Relaxed structures: AuIn2 with Zn on 1 of 7 Au sites and Bi on 6 of 14 In sites

The cell and atoms relaxed within their starting symmetry. The learned potential PET-MAD chose the sites of any additives.

The crystal (Au6Bi6In8Zn), relaxed in r2SCAN:
21
Lattice="8.1549 0.0916 -0.578 -1.2565 7.8614 -0.1555 -1.9108 -1.8051 8.8111" pbc="T T T"
Au 7.789 0.022 -0.138
Bi 1.222 6.871 0.05
In 6.67 5.152 0.428
In 3.936 3.328 1.112
Au 1.226 4.177 1.249
Au 3.927 0.634 2.139
In 1.254 1.513 2.07
In 6.602 -0.209 2.336
Au 5.373 4.967 2.937
In 2.686 5.822 2.993
In -0.083 4.021 3.753
Bi 5.312 2.276 4.118
Au 0.02 1.332 4.554
In 2.68 0.508 4.924
Au 1.334 5.688 5.499
Bi -1.462 6.516 5.634
Bi 3.848 4.517 6.174
Bi 0.971 2.927 6.832
Zn 3.466 1.722 7.391
Bi -1.98 0.749 7.953
In 3.239 -0.961 8.192
